Relaxed structures: I4mm Pb2ZrTiO6(100) [perovskite (110)] on Fd-3m Ge(110)

1 cell of Pb2ZrTiO6(100) on 2 of Ge(110), with [010] along [001]; the film is strained by −0.4% and −3.4% in the plane and +2.1% along its normal. The learned potential PET-MAD placed the film on the substrate, for up to three pairs of terminations. DFT then relaxed up to 6 Å on each side of the interface, with the rest of the substrate held and the rest of the film rigid, and the same atoms of each slab alone.

The interface (44 Ge, 4 H, 42 O, 14 Pb, 7 Ti and 7 Zr atoms), relaxed in r2SCAN+rVV10:
118
Lattice="0 5.658 0 -8.0016 0 0 0 0 56" pbc="T T F"
H -7.991 1.942 6.661
H -3.99 1.942 6.661
H -6 5.136 6.657
H -1.999 5.136 6.657
Ge -7.998 2.852 7.903
Ge -3.997 2.852 7.903
Ge -5.997 4.229 7.902
Ge -1.997 4.229 7.902
Ge -5.998 0.001 9.874
Ge -1.997 0.001 9.874
Ge -7.998 1.418 9.874
Ge -3.997 1.418 9.874
Ge -8 2.829 11.877
Ge -3.999 2.829 11.877
Ge -5.999 4.246 11.876
Ge -1.998 4.246 11.876
Ge -6.001 0 13.877
Ge -2 0 13.877
Ge -4.001 1.415 13.877
Ge 0 1.415 13.877
Ge -4.001 2.829 15.877
Ge 0 2.829 15.877
Ge -6.001 4.244 15.877
Ge -2 4.244 15.877
Ge -6.001 0 17.878
Ge -2 0 17.878
Ge -4.001 1.415 17.878
Ge 0 1.415 17.878
Ge -4.001 2.829 19.878
Ge 0 2.829 19.878
Ge -6.001 4.244 19.878
Ge -2 4.244 19.878
Ge -6.001 0 21.879
Ge -2 0 21.879
Ge -4.001 1.415 21.879
Ge 0 1.415 21.879
Ge -0.026 2.861 23.842
Ge -3.984 2.806 23.906
Ge -5.985 4.223 23.861
Ge -2.028 4.273 23.916
Ge -6.024 0.011 25.818
Ge -0.003 1.424 25.791
Ge -4.018 1.422 25.955
Ge -1.99 5.651 25.98
Ge -7.878 2.65 27.86
Ge -4.186 3.002 27.898
Ge -6.161 4.455 27.911
Ge -1.854 4.091 27.959
O -4.768 2.079 29.421
O -1.317 4.997 29.506
Pb -7.125 0.772 29.857
Pb -3.129 1.007 30.863
O -3.037 3.523 30.898
O -7.212 3.604 30.917
Zr -5.205 3.581 30.923
Ti -1.12 3.786 31.029
O -1.159 2.086 31.984
O -5.025 2.176 32.33
O -4.949 5.065 32.287
O -1.119 4.888 32.432
O -6.999 0.685 33.748
Ti -5.128 0.902 33.714
Zr -1.088 0.98 33.667
Pb -3.227 3.933 33.676
O -3.117 0.721 33.754
Pb -7.153 3.951 33.825
O -5.042 4.994 35.013
O -5.022 2.095 35.19
O -0.964 2.236 35.231
O -0.977 4.989 35.159
Pb -7.322 1.092 36.603
Pb -3.286 1.063 36.608
O -2.983 3.535 36.597
O -7.117 3.556 36.602
Zr -5.135 3.761 36.601
Ti -1.131 3.779 36.602
O -0.963 2.232 37.965
O -0.98 4.99 38.041
O -4.978 2.16 38.059
O -4.964 5.065 38.132
O -6.984 0.706 39.497
O -3.116 0.727 39.502
Zr -1.134 0.932 39.502
Ti -5.132 0.95 39.502
Pb -7.286 3.892 39.508
Pb -3.321 3.921 39.503
O -4.98 2.161 40.941
O -4.964 5.061 40.865
O -0.964 2.236 41.032
O -0.977 4.989 40.96
Pb -7.322 1.092 42.404
Pb -3.286 1.063 42.409
O -2.983 3.535 42.398
O -7.117 3.556 42.403
Zr -5.135 3.761 42.402
Ti -1.131 3.779 42.403
O -0.963 2.232 43.765
O -0.98 4.99 43.842
O -4.978 2.16 43.86
O -4.964 5.065 43.933
Pb -7.092 3.916 45.207
O -6.978 0.744 45.279
O -3.109 0.732 45.348
Zr -1.088 0.917 45.314
Pb -3.281 3.926 45.257
Ti -5.101 1.004 45.378
O -0.974 2.573 46.526
O -5.068 4.984 46.542
O -5.049 2.161 46.804
O -0.976 5.367 47.072
Ti -1.062 3.487 48.085
O -2.963 3.843 48.25
Zr -5.085 3.981 48.228
Pb -3.026 0.837 48.255
Pb -7.205 0.871 48.298
O -7.142 3.817 48.359
O -1.079 2.071 49.19
O -5.004 5.579 49.297

The strained slab of I4mm Pb2ZrTiO6(100) [perovskite (110)] alone (42 O, 14 Pb, 7 Ti and 7 Zr atoms), relaxed in r2SCAN+rVV10:
70
Lattice="0 5.658 0 -8.0016 0 0 0 0 33.6" pbc="T T F"
O -5.106 1.871 7.045
O -1.095 5.349 7.076
Pb -7.226 0.92 8.048
Pb -3.16 0.946 7.998
O -7.197 3.615 8.01
O -3.023 3.571 7.993
Zr -5.148 3.491 8.131
Ti -1.135 3.961 8.165
O -1.077 2.064 9.226
O -4.944 5.253 9.429
O -1.118 4.87 9.747
O -5.077 2.413 9.803
O -7.03 0.717 10.89
Zr -1.153 0.993 10.941
Pb -3.285 3.946 10.928
O -3.158 0.778 11.044
Ti -5.142 0.918 10.97
Pb -7.231 3.923 11.104
O -5.087 4.973 12.227
O -0.999 5.017 12.431
O -5.067 2.062 12.531
O -0.986 2.264 12.504
Pb -7.344 1.12 13.875
Pb -3.308 1.091 13.88
O -7.139 3.584 13.874
O -3.005 3.563 13.869
Zr -5.157 3.789 13.874
Ti -1.154 3.807 13.874
O -0.985 2.26 15.237
O -5 2.188 15.332
O -1.002 5.018 15.313
O -4.987 5.093 15.404
O -7.006 0.734 16.77
O -3.138 0.755 16.775
Ti -5.155 0.978 16.775
Zr -1.156 0.96 16.774
Pb -7.309 3.92 16.781
Pb -3.343 3.949 16.776
O -4.986 5.088 18.138
O -5.003 2.189 18.214
O -0.999 5.017 18.232
O -0.986 2.264 18.305
Pb -7.344 1.12 19.676
Pb -3.308 1.091 19.681
O -7.139 3.584 19.675
O -3.005 3.563 19.67
Zr -5.157 3.789 19.675
Ti -1.154 3.807 19.675
O -0.985 2.26 21.038
O -5 2.188 21.133
O -1.002 5.018 21.114
O -4.987 5.093 21.205
Pb -7.115 3.944 22.48
Pb -3.303 3.954 22.53
O -7 0.772 22.552
O -3.131 0.76 22.62
Zr -1.11 0.945 22.587
Ti -5.123 1.032 22.651
O -0.997 2.601 23.798
O -5.09 5.012 23.814
O -5.071 2.189 24.076
O -0.998 5.395 24.345
Ti -1.084 3.515 25.357
Pb -3.048 0.865 25.527
O -2.985 3.871 25.522
Zr -5.107 4.009 25.501
Pb -7.227 0.898 25.571
O -7.165 3.845 25.632
O -1.101 2.099 26.463
O -5.026 5.607 26.57
